Relaxed structures: amorphous SiO2/HfO2 with an oxide layer of 50% Ce and 50% La

Each slab has the added oxide between SiO2 below and HfO2 above. Learned potentials melted, quenched and relaxed it. DFT then relaxed only its middle, for up to 12 steps.

A slab (Ce4Hf24La4O110Si24), relaxed in r2SCAN:
166
Lattice="10.5 0 0 0 10.5 0 0 0 30" pbc="T T F"
O 9.89 1.242 5.437
O 2.17 0.05 5.478
O 4.675 0.869 5.503
O 7.197 1.579 5.68
O 4.207 8.718 5.839
O 5.341 3.475 5.958
Si 0.76 0.581 6.13
Si 3.661 10.243 6.108
Si 5.706 1.906 6.223
O 4.379 6.017 6.217
O 2.787 3.875 6.319
Si 8.631 1.666 6.43
Si 4.265 4.461 6.672
Si 4.683 7.5 6.83
O 0.191 9.733 6.837
O 8.65 3.185 7.019
O 0.354 4.46 6.988
O 1.183 1.843 7.056
O 6.298 7.531 7.091
Si 1.56 3.396 7.267
O 8.454 5.859 7.394
Si 9.352 4.511 7.623
O 8.646 0.603 7.673
O 3.704 10.429 7.733
O 5.608 1.663 7.84
Si 7.62 7.162 7.978
O 8.622 8.437 7.975
Si 9.533 9.768 7.98
O 3.813 7.754 8.186
O 4.452 4.374 8.296
Si 4.726 0.668 8.763
O 2.054 3.38 8.812
O 9.582 4.357 9.219
Si 3.173 4.435 9.354
O 6.986 6.723 9.392
O 10.338 9.658 9.35
O 5.802 10.159 9.526
O 2.61 5.935 9.605
Si 3.225 7.464 9.662
O 4.066 1.542 9.951
O 2.108 8.533 10.187
O 9.722 2.14 10.614
O 4.564 7.411 10.575
Si 9.712 3.764 10.708
Si 6.136 7.067 10.725
Si 0.554 8.995 10.651
O 6.046 3.151 10.922
O 3.575 3.906 10.857
Si 6.558 9.963 10.987
O 8.016 0.18 11.08
Si 4.54 2.583 11.097
O 6.861 8.389 11.325
O 10.38 7.793 11.429
O 8.405 4.287 11.526
O 0.473 4.407 11.48
Si 9.42 0.88 11.607
O 0.309 10.368 11.607
O 6.292 5.775 11.669
Si 6.838 4.256 11.855
O 5.452 10.413 12.062
O 4.209 2.05 12.579
Ce 2.095 4.687 12.856
O 9.379 1.312 13.131
O 3.49 6.27 13.171
Si 4.594 0.573 13.277
O 6.605 3.847 13.372
La 9.415 7.14 13.468
O 1.672 2.852 13.836
O 3.287 10.372 13.883
La 0.749 0.394 14.136
O 5.624 0.755 14.51
O 0.842 6.073 14.479
O 9.964 9.039 14.551
Si 4.012 6.051 14.712
O 3.536 4.462 14.848
O 5.524 6.372 15.05
Ce 6.5 2.779 15.172
O 8.279 6.935 15.469
O 3.026 6.889 15.733
Ce 2.195 2.99 15.908
O 0.175 2.084 16
Si 1.448 6.429 15.992
O 7.91 1.629 16.156
O 8.036 4.319 16.177
La 4.33 10.015 16.421
O 2.317 0.787 16.535
O 4.615 2.09 16.465
Hf 6.786 6.208 16.661
La 9.027 8.716 16.698
O 1.323 4.968 16.79
O 5.58 4.402 16.895
O 0.826 7.648 16.855
O 6.431 8.316 16.928
Hf 9.165 2.946 16.983
Si 4.735 3.254 17.594
O 3.192 3.444 18.146
O 8.072 6.827 18.316
O 2.751 9.587 18.546
Ce 1.42 0.905 18.642
O 0.225 3.058 18.578
O 0.058 9.647 18.625
O 8.238 2.385 18.658
O 5.435 6.566 18.699
O 7.942 9.928 18.748
O 5.36 10.041 18.749
O 2.689 6.374 18.766
O 5.497 2.63 18.87
Hf 1.454 4.754 19.049
O 0.149 6.3 19.01
Hf 6.615 8.184 19.034
Hf 1.442 7.98 19.083
Hf 6.829 1.051 19.339
O 2.982 1.218 20.106
Hf 4.165 6.335 20.249
Hf 9.352 2.925 20.35
O 8.233 4.564 20.308
Hf 9.109 6.308 20.283
Hf 4.004 9.838 20.309
Hf 4.168 2.993 20.448
Hf 9.32 9.805 20.357
O 2.864 4.523 20.482
O 8.103 8.095 20.545
O 0.2 1.042 20.603
O 2.901 8.11 20.56
O 5.4 8.197 20.744
O 8.157 1.07 20.793
O 0.252 4.475 20.785
O 5.337 4.618 20.831
O 0.202 8.201 20.764
O 5.426 1.077 20.854
O 4.288 2.846 22.446
O 9.539 2.84 22.442
O 9.532 6.35 22.443
O 4.279 9.853 22.447
O 9.529 9.851 22.441
O 4.28 6.356 22.45
O 1.566 2.848 22.634
O 6.815 2.848 22.634
O 1.559 6.35 22.642
O 6.807 6.351 22.644
O 6.806 9.849 22.643
O 1.557 9.851 22.641
Hf 0.444 1.1 22.927
Hf 5.694 1.1 22.93
Hf 0.45 4.596 22.925
Hf 5.699 4.597 22.931
Hf 0.443 8.101 22.927
Hf 5.692 8.101 22.935
Hf 3.031 2.848 24.029
Hf 8.283 2.845 24.026
Hf 8.282 6.348 24.028
Hf 3.03 6.35 24.032
Hf 8.28 9.848 24.027
Hf 3.027 9.851 24.031
O 4.322 1.1 24.404
O 9.572 1.095 24.4
O 4.326 4.599 24.4
O 9.577 4.594 24.394
O 4.321 8.105 24.407
O 9.573 8.1 24.398
O 1.88 1.103 24.456
O 7.132 1.101 24.455
O 1.886 4.597 24.455
O 7.138 4.596 24.455
O 1.88 8.1 24.455
O 7.133 8.099 24.458

A slab (Ce4Hf24La4O110Si24), relaxed in r2SCAN:
166
Lattice="10.5 0 0 0 10.5 0 0 0 29" pbc="T T F"
O 2.688 8.373 5.027
O 8.114 7.74 5.124
O 5.634 8.903 5.067
O 0.233 7.231 5.348
O 8.917 5.226 5.359
O 9.83 2.774 5.572
O 2.514 5.866 5.697
Si 4.132 8.754 5.729
O 1.936 1.716 5.847
O 7.098 3.295 5.776
Si 9.237 6.753 5.787
Si 1.753 7.309 5.874
Si 7.04 8.724 5.871
O 4.581 2.198 6.037
O 4.945 4.82 6.018
Si 8.638 3.799 6.072
O 7.721 10.191 6.09
O 3.812 10.216 6.337
O 10.269 0.332 6.443
Si 0.407 1.832 6.399
Si 5.612 3.394 6.441
Si 3.354 1.25 6.548
Si 3.883 5.871 6.592
O 4.424 7.41 6.617
Si 8.854 0.055 7.203
O 9.16 6.843 7.41
O 6.888 8.104 7.393
O 1.863 7.658 7.494
O 8.757 3.938 7.699
O 0.353 2.418 7.937
O 5.71 3.415 8.045
O 3.043 1.366 8.117
O 8.46 1.379 8.053
O 3.432 5.638 8.147
O 9.001 9.326 8.247
Si 8.254 7.881 8.264
Si 9.342 2.672 8.531
Si 2.546 6.866 8.772
Si 3.69 1.106 9.569
Si 5.606 3.369 9.687
O 1.319 6.435 9.699
O 7.949 7.351 9.713
O 3.546 7.624 9.784
O 4.173 10.072 9.76
O 5.024 1.888 9.937
O 9.505 2.605 10.104
O 7.038 3.681 10.261
O 2.524 1.417 10.66
O 4.555 4.273 10.659
Si 3.654 8.907 10.713
O 10.072 5.064 10.99
La 7.937 5.588 11.025
Si 0.94 5.788 11.123
O 0.16 0.512 11.406
Si 9.571 1.717 11.416
O 2.278 9.415 11.417
O 2.134 4.791 11.588
Si 1.75 0.433 11.679
O 8.077 1.223 11.825
Si 3.673 4.567 11.981
O 4.623 8.564 11.992
O 0.809 6.984 12.261
O 10.152 2.69 12.595
O 4.211 5.984 12.652
O 6.704 6.9 12.694
Si 5.171 7.276 12.824
O 2.201 0.838 13.207
O 3.623 3.562 13.299
Si 7.64 0.959 13.37
O 8.744 4.901 13.53
Si 9.354 3.45 13.785
Si 0.887 7.285 13.828
O 8.483 10.186 13.842
O 6.095 0.986 13.88
O 8.12 2.411 14.132
O 1.357 8.787 14.174
O 4.95 7.655 14.415
O 1.767 6.087 14.547
Ce 2.232 2.539 14.638
La 3.477 9.685 14.688
O 10.016 7.122 14.755
O 0.069 3.45 14.919
La 7.441 6.417 14.935
O 5.534 4.763 15.438
La 9.77 9.652 15.491
Ce 3.796 5.968 15.557
Ce 6.151 2.373 15.663
O 4.091 1.446 15.86
O 1.752 0.809 16.016
Ce 0.13 5.352 16.118
O 7.737 1.05 16.324
O 2.43 4.189 16.3
O 8.543 4.716 16.263
O 3.008 7.989 16.275
O 8.109 8.172 16.265
Hf 3.049 1.072 17.667
O 6.801 2.854 17.897
O 1.518 6.121 17.879
O 6.837 6.297 17.92
O 4.204 9.813 17.895
O 4.166 2.863 17.999
O 4.049 6.134 17.986
O 9.421 6.283 18.045
O 9.476 9.814 17.965
O 9.353 2.861 18.091
O 6.944 9.826 18.189
Hf 8.069 1.073 18.269
Hf 8.022 4.573 18.283
Hf 7.968 8.056 18.256
Hf 2.842 8.168 18.29
Hf 2.767 4.394 18.418
O 1.717 2.419 18.549
O 1.779 10.053 18.476
Hf 5.454 6.274 19.514
Hf 5.44 2.784 19.57
Hf 0.101 2.885 19.61
Hf 0.215 6.28 19.569
Hf 0.146 9.664 19.578
Hf 5.457 9.845 19.552
O 1.327 7.953 19.684
O 6.669 1.143 19.802
O 6.56 4.55 19.769
O 1.308 4.562 19.827
O 6.521 7.993 19.777
O 4.044 8.057 19.943
O 4.085 1.043 19.955
O 9.621 1.018 19.971
O 4.037 4.521 20.041
O 9.279 4.573 20.011
O 9.308 8.06 19.977
O 5.215 2.8 21.682
O 10.466 2.792 21.685
O 5.221 6.292 21.683
O 10.47 6.295 21.682
O 5.22 9.79 21.685
O 10.469 9.792 21.684
O 2.69 2.793 21.88
O 7.94 2.794 21.879
O 2.696 6.295 21.874
O 7.945 6.295 21.881
O 2.694 9.794 21.88
O 7.944 9.792 21.876
Hf 3.806 1.044 22.169
Hf 9.058 1.044 22.168
Hf 3.809 4.544 22.166
Hf 9.057 4.544 22.168
Hf 3.813 8.045 22.168
Hf 9.062 8.044 22.169
Hf 1.22 2.792 23.268
Hf 6.47 2.794 23.266
Hf 1.227 6.293 23.264
Hf 6.474 6.293 23.268
Hf 1.224 9.791 23.268
Hf 6.477 9.792 23.266
O 5.18 1.049 23.637
O 10.429 1.044 23.641
O 5.178 4.547 23.643
O 10.43 4.546 23.639
O 5.186 8.043 23.642
O 10.436 8.045 23.642
O 2.37 1.042 23.695
O 7.62 1.042 23.691
O 2.371 4.544 23.689
O 7.619 4.542 23.693
O 2.377 8.042 23.691
O 7.627 8.045 23.694

A slab (Ce4Hf24La4O110Si24), relaxed in r2SCAN:
166
Lattice="10.5 0 0 0 10.5 0 0 0 30" pbc="T T F"
O 8.064 9.692 5.419
O 6.904 7.275 5.66
O 8.141 2.042 5.86
O 1.685 6.778 5.93
O 9.667 7.594 5.935
O 1.143 9.414 5.924
O 4.306 6.373 6.057
Si 8.178 8.204 6.124
O 1.596 1.596 6.238
O 2.412 4.269 6.298
Si 8.206 0.493 6.414
Si 0.683 7.931 6.458
O 10.346 3.455 6.613
Si 2.838 5.842 6.584
Si 5.647 7.048 6.713
Si 0.858 0.258 6.806
O 9.749 0.4 6.928
Si 1.409 3.101 6.871
Si 8.802 3.103 6.937
O 8.108 4.556 7.112
O 5.395 8.51 7.442
O 6.993 0.261 7.509
O 7.948 8.412 7.745
O 6.148 6.028 7.861
O 0.767 7.976 8.088
O 2.857 6.079 8.178
Si 6.639 9.309 8.177
O 8.52 2.298 8.334
O 1.36 10.481 8.329
Si 7.375 5.182 8.429
O 1.627 2.932 8.458
O 8.544 6.153 9.177
Si 0.899 9.18 9.179
O 6.05 1.75 9.352
O 6.852 3.969 9.363
Si 7.689 1.976 9.675
Si 3.403 5.67 9.671
O 9.823 8.829 9.763
O 6.317 9.139 9.752
O 3.416 1.711 10.007
Si 2.217 2.828 9.972
O 4.964 5.513 10.043
Si 9.363 7.265 10.118
O 8.004 0.453 10.239
O 2.746 4.325 10.197
Si 4.949 1.721 10.526
O 1.808 8.988 10.47
O 0.344 6.692 10.616
O 3.025 6.847 10.702
Si 5.954 4.427 10.755
O 8.225 2.783 10.941
Si 6.823 10.135 10.954
Si 1.631 7.521 11.191
O 1.276 2.588 11.282
O 5.132 3.131 11.329
O 5.451 0.442 11.414
O 8.423 7.254 11.439
O 6.679 5.07 11.997
O 7.31 9.379 12.286
La 8.68 3.947 12.697
O 0.705 4.8 12.691
Si 1.266 3.256 12.812
O 1.784 7.65 12.766
Si 8.127 8.055 12.832
La 4.619 7.538 12.887
O 2.634 3.095 13.662
O 9.501 8.103 13.665
O 0.149 2.599 13.814
O 3.977 5.783 13.78
O 7.005 7.359 13.79
O 7.144 2.654 14.031
Ce 0.505 6.478 14.138
O 5.059 1.013 14.333
La 4.787 3.92 14.485
O 9.062 5.507 14.525
O 4.126 9.04 14.465
Si 6.576 1.376 14.856
O 7.649 0.23 15.146
Si 4.031 10.479 15.135
O 2.432 0.423 15.219
Hf 7.666 6.665 15.662
Ce 1.567 2.546 15.756
O 6.455 5.193 15.809
O 1.91 7.326 15.794
O 1.405 4.876 15.867
O 6.313 2.096 16.304
O 9.969 9.074 16.349
La 8.238 3.565 16.381
O 3.649 2.66 16.475
O 10.181 1.942 16.682
O 7.176 8.316 16.74
Ce 1.466 9.381 16.694
O 4.478 10.462 16.71
Si 2.174 6.016 16.767
Hf 8.247 9.922 16.866
O 8.905 5.751 17.054
O 3.699 5.665 17.154
Hf 4.944 1.851 17.875
O 1.324 6.405 18.139
O 6.601 0.206 18.258
O 1.367 0.449 18.276
O 6.362 3.582 18.335
O 2.716 8.597 18.273
O 1.078 3.58 18.469
O 9.061 3.552 18.535
Ce 5.035 9.001 18.545
O 9.114 0.123 18.606
O 5.932 6.92 18.65
Hf 4.968 5.099 18.698
Hf 10.355 1.857 18.813
Hf 9.976 5.538 18.782
O 3.948 3.237 19.089
O 9.133 7.371 19.129
O 4.101 0.502 19.214
Hf 7.609 3.523 20.046
Hf 2.277 3.794 20.015
O 3.472 5.58 19.957
Hf 7.482 6.954 20.045
Hf 2.256 7.24 19.965
Hf 2.37 10.372 19.998
Hf 7.646 0.315 20.05
O 8.684 5.249 20.327
O 1.329 1.816 20.439
O 8.95 1.898 20.373
O 3.761 8.657 20.377
O 6.708 8.91 20.366
O 6.364 1.83 20.477
O 6.196 5.178 20.474
O 0.965 5.441 20.479
O 1.069 8.836 20.493
O 2.224 0.082 22.141
O 7.474 0.088 22.148
O 2.224 3.589 22.142
O 7.48 3.585 22.15
O 2.229 7.084 22.142
O 7.48 7.079 22.146
O 4.948 0.087 22.343
O 10.194 0.085 22.333
O 4.95 3.585 22.335
O 10.2 3.589 22.346
O 4.952 7.085 22.343
O 10.201 7.088 22.338
Hf 0.81 1.835 22.622
Hf 6.065 1.837 22.633
Hf 0.815 5.339 22.627
Hf 6.067 5.334 22.63
Hf 0.814 8.838 22.623
Hf 6.063 8.836 22.63
Hf 3.474 0.085 23.728
Hf 8.728 0.084 23.73
Hf 3.477 3.584 23.726
Hf 8.728 3.586 23.736
Hf 3.477 7.084 23.729
Hf 8.73 7.085 23.731
O 2.178 1.835 24.094
O 7.431 1.839 24.109
O 9.873 1.831 24.15
O 2.179 5.34 24.104
O 4.621 5.331 24.149
O 7.431 5.335 24.108
O 2.181 8.837 24.098
O 7.433 8.835 24.1
O 4.619 1.839 24.154
O 9.874 5.34 24.154
O 4.622 8.834 24.154
O 9.875 8.838 24.151

A slab (Ce4Hf24La4O110Si24), relaxed in r2SCAN:
166
Lattice="10.5 0 0 0 10.5 0 0 0 30" pbc="T T F"
O 3.106 8.949 5.281
O 0.48 10.253 5.31
O 5.95 8.423 5.432
O 4.925 0.256 5.761
O 8.492 9.428 5.869
O 8.967 1.576 6.01
Si 4.584 9.181 5.959
Si 1.683 9.349 6.004
O 7.892 6.78 6.107
Si 9.61 0.079 6.188
Si 7.364 8.308 6.276
O 0.907 7.991 6.397
O 6.48 2.259 6.524
O 8.209 4.13 6.7
O 10.202 5.732 6.819
Si 8.014 2.541 6.932
Si 5.309 1.259 6.965
Si 8.597 5.654 7.051
O 3.987 2.076 7.334
O 2.145 10.183 7.316
Si 0.682 6.831 7.476
O 4.511 8.769 7.553
O 10.131 0.107 7.746
O 2.105 6.207 7.847
O 7.072 8.589 7.859
O 5.833 0.377 8.228
Si 1.116 0.447 8.309
O 1.533 2.036 8.294
O 8.243 2.182 8.504
Si 3.064 2.583 8.532
Si 5.747 9.278 8.498
O 3.358 4.165 8.6
O 8.265 6.064 8.601
O 0.012 7.313 8.88
Si 2.675 5.5 9.167
Si 9.136 6.934 9.624
O 3.888 6.367 9.807
O 1.7 10.476 9.802
O 5.433 8.501 9.86
O 3.328 2.103 10.047
O 8.344 8.252 10.049
Si 8.088 1.837 10.083
O 8.907 0.429 10.285
O 1.517 5.344 10.306
O 6.563 1.601 10.598
Si 2.906 0.719 10.773
Si 4.63 7.431 10.802
O 4.41 0.052 10.853
O 9.526 6.089 10.963
Si 8.461 9.562 11.004
O 8.706 2.965 11.062
Si 5.83 0.448 11.498
Si 0.466 5.494 11.524
O 6.939 9.734 11.557
O 5.762 6.758 11.802
O 3.535 7.981 11.871
O 2.266 0.656 12.208
O 0.246 4.056 12.178
O 9.395 9.018 12.173
Si 9.416 3.211 12.519
La 1.234 9.214 12.587
O 0.815 6.542 12.717
O 5.616 0.842 13.035
Ce 7.732 7.386 13.045
O 9.834 1.829 13.189
O 8.492 4.177 13.492
Ce 4.411 6.805 13.815
O 2.816 5.419 13.948
O 8.038 0.267 14.084
O 6.117 8.345 14.216
Si 6.604 0.998 14.313
Si 1.518 6.343 14.257
O 6.252 5.303 14.391
O 2.2 7.87 14.396
Si 9.572 0.823 14.48
O 6.69 2.607 14.493
O 0.232 10.193 14.498
Si 7.313 4.086 14.635
O 8.776 7.295 14.571
O 0.563 6.002 15.45
O 5.932 0.453 15.664
O 9.408 1.664 15.821
O 2.788 1.112 15.983
O 4.656 6.922 15.963
O 7.587 4.269 16.246
Hf 6.144 8.773 16.231
La 2.031 9.447 16.277
Hf 5.815 5.465 16.744
La 9.475 6.865 16.943
O 7.069 7.045 16.888
Ce 4.3 1.698 17.001
O 4.458 3.915 16.96
O 4.419 9.374 17.098
O 7.689 9.578 17.231
O 0.364 8.687 17.469
La 8.158 2.043 17.61
O 5.708 2.526 18.685
O 2.631 2.626 18.84
O 9.925 2.662 18.819
O 5.647 5.443 18.787
O 10.099 5.415 18.81
O 2.381 10.463 18.98
O 6.069 0.101 19.075
O 9.546 0.083 19.105
O 2.569 5.168 19.102
O 2.44 7.925 19.062
Hf 7.806 9.41 19.237
Hf 0.928 3.873 19.341
Hf 4.244 3.935 19.277
Ce 4.308 9.097 19.348
O 9.206 7.932 19.44
Hf 0.698 9.102 19.452
O 6.412 7.996 19.59
O 7.822 2.349 20.389
Hf 2.557 1.298 20.567
Hf 6.063 1.429 20.587
Hf 9.607 1.427 20.61
Hf 9.654 6.323 20.567
Hf 5.963 6.363 20.609
Hf 2.507 6.547 20.592
O 4.284 2.494 20.793
O 0.9 2.501 20.86
O 0.763 7.637 20.878
O 4.248 7.565 20.89
O 4.341 5.086 21.04
O 7.803 5.557 21.016
O 0.806 5.092 21.064
O 0.802 10.447 21.065
O 7.788 10.377 21.087
O 4.233 10.48 21.062
O 2.545 1.098 22.724
O 6.046 1.097 22.727
O 9.546 1.099 22.727
O 2.547 6.35 22.733
O 6.046 6.346 22.73
O 9.55 6.35 22.73
O 2.55 3.822 22.922
O 6.048 3.819 22.924
O 9.549 3.822 22.927
O 2.549 9.07 22.925
O 6.049 9.069 22.922
O 9.548 9.07 22.924
Hf 0.799 4.937 23.215
Hf 4.299 4.936 23.212
Hf 7.799 4.934 23.212
Hf 0.797 10.185 23.208
Hf 4.3 10.183 23.207
Hf 7.8 10.185 23.21
Hf 2.549 2.347 24.31
Hf 6.048 2.347 24.313
Hf 9.549 2.347 24.313
Hf 2.547 7.599 24.317
Hf 6.048 7.598 24.314
Hf 9.548 7.599 24.314
O 0.798 1.052 24.68
O 4.298 1.052 24.678
O 7.799 1.051 24.684
O 0.801 3.492 24.737
O 4.298 3.493 24.738
O 7.797 3.493 24.739
O 0.797 6.304 24.688
O 4.3 6.302 24.686
O 7.799 6.302 24.683
O 0.798 8.746 24.737
O 4.299 8.744 24.738
O 7.797 8.744 24.738

A slab (Ce4Hf24La4O110Si24), relaxed in r2SCAN:
166
Lattice="10.5 0 0 0 10.5 0 0 0 30" pbc="T T F"
O 5.563 3.87 5.451
O 8.309 4.967 5.466
O 2.836 3.386 5.686
O 0.028 6.51 5.725
O 0.514 9.245 5.841
O 0.252 3.848 5.949
O 1.137 1.319 6.143
Si 7.028 4.199 6.153
Si 9.777 5.136 6.187
O 6.629 0.207 6.346
Si 4.324 3.213 6.328
O 9.182 0.542 6.365
O 7.637 2.713 6.362
Si 1.472 2.885 6.422
O 4.456 1.588 6.456
O 4.326 9.26 6.505
Si 0.607 7.782 6.555
Si 0.201 0.11 6.676
Si 5.103 0.162 6.898
Si 7.81 1.194 6.861
O 2.194 7.564 6.873
O 6.644 5.121 7.448
Si 3.623 8.075 7.444
O 4.365 4.037 7.75
O 4.559 6.758 7.657
O 9.522 5.233 7.775
O 10.154 7.907 7.878
O 1.792 2.909 8.014
Si 5.218 5.362 8.216
O 0.399 10.289 8.298
O 5.194 0.178 8.505
O 7.838 1.337 8.463
O 3.38 8.829 8.869
Si 10.381 8.952 9.111
Si 9.498 4.806 9.314
Si 1.727 3.269 9.568
Si 7.528 0.128 9.657
O 8.04 4.218 9.723
O 8.832 9.596 9.652
Si 4.592 9.728 9.675
O 0.166 3.762 9.785
O 5.621 5.364 9.788
O 2.749 4.469 9.972
O 9.563 6.215 10.103
O 6.247 9.469 10.103
O 0.761 8.687 10.397
O 2.098 2.007 10.509
Si 6.902 4.886 10.67
O 3.708 10.399 10.811
O 7.21 1.153 10.917
O 1.36 6.256 11.107
Si 2.596 5.257 11.399
Si 3.22 1.291 11.53
O 4.657 2.106 11.466
O 7.484 6.149 11.589
Si 9.178 6.155 11.691
Si 0.93 7.693 11.679
O 6.581 3.715 11.757
O 3.816 6.225 11.841
Si 6.22 2.118 11.905
O 9.902 7.495 12.294
O 9.466 4.814 12.458
O 2.299 4.239 12.581
O 2.091 8.127 12.695
O 4.734 8.495 12.66
Si 3.611 7.45 12.935
O 2.572 1.183 12.961
La 6.702 9.568 12.981
La 0.356 2.884 13.139
O 6.584 1.479 13.318
O 10.438 0.794 14.24
La 7.374 4.813 14.156
O 3.733 6.814 14.402
O 8.584 9.411 14.351
O 9.078 3.261 14.635
O 5.466 3.59 14.639
Ce 3.396 4.138 14.796
O 1.599 2.988 14.94
O 6.705 7.038 14.916
O 5.599 10.125 14.868
Si 9.404 0.031 15.188
O 9.182 5.97 15.276
La 2 0.663 15.484
Ce 5.779 1.57 15.814
O 3.825 1.983 15.792
O 8.371 1.143 15.873
Ce 5.048 8.131 15.906
Ce 8.678 7.676 15.962
Si 8.794 2.746 16.114
O 10.281 9.745 16.336
O 3.469 9.464 16.49
O 7.408 3.479 16.587
O 3.544 4.948 16.619
O 7.028 8.96 16.665
O 9.842 2.924 17.282
O 5.545 0.517 18.104
O 1.74 0.415 18.202
O 5.229 3.184 18.226
O 8.908 8.172 18.229
O 1.878 3.15 18.303
O 8.795 5.383 18.312
O 5.45 5.769 18.259
O 1.692 8.373 18.312
O 5.144 8.415 18.319
O 8.756 0.248 18.433
O 1.671 5.648 18.386
Hf 3.513 4.358 18.545
Hf 6.912 4.407 18.466
Hf 0.166 4.292 18.584
Hf 0.015 9.534 18.589
Hf 3.385 9.505 18.564
Hf 7.05 9.51 18.584
Hf 5.319 1.722 19.733
O 7.269 2.809 19.65
Hf 1.848 1.73 19.779
Hf 8.796 6.833 19.844
Hf 8.834 1.575 19.901
O 10.456 2.814 19.943
Hf 1.724 6.988 19.863
Hf 5.246 6.991 19.867
O 7.059 8.041 19.999
O 3.588 2.803 20.075
O 3.466 8.087 20.09
O 10.474 8.084 20.118
O 3.597 0.319 20.157
O 3.594 5.569 20.238
O 0.102 0.282 20.262
O 6.996 0.327 20.311
O 7.042 5.51 20.288
O 10.498 5.525 20.31
O 1.791 1.444 21.941
O 5.296 1.441 21.94
O 8.795 1.445 21.941
O 1.8 6.694 21.954
O 5.299 6.693 21.954
O 8.802 6.698 21.96
O 1.795 4.167 22.146
O 5.298 4.166 22.143
O 8.798 4.17 22.149
O 1.8 9.414 22.138
O 5.298 9.412 22.139
O 8.799 9.417 22.147
Hf 0.05 0.032 22.423
Hf 3.549 0.03 22.421
Hf 7.047 0.03 22.425
Hf 0.048 5.285 22.442
Hf 3.548 5.282 22.435
Hf 7.048 5.284 22.44
Hf 1.795 2.692 23.529
Hf 5.296 2.692 23.528
Hf 8.795 2.692 23.53
Hf 1.801 7.947 23.536
Hf 5.299 7.946 23.537
Hf 8.801 7.949 23.543
O 0.043 1.397 23.898
O 3.546 1.399 23.892
O 7.045 1.397 23.897
O 0.056 6.651 23.918
O 3.551 6.651 23.909
O 7.049 6.651 23.915
O 0.046 3.839 23.963
O 3.546 3.84 23.958
O 7.045 3.839 23.962
O 0.053 9.095 23.956
O 3.549 9.095 23.957
O 7.047 9.094 23.958
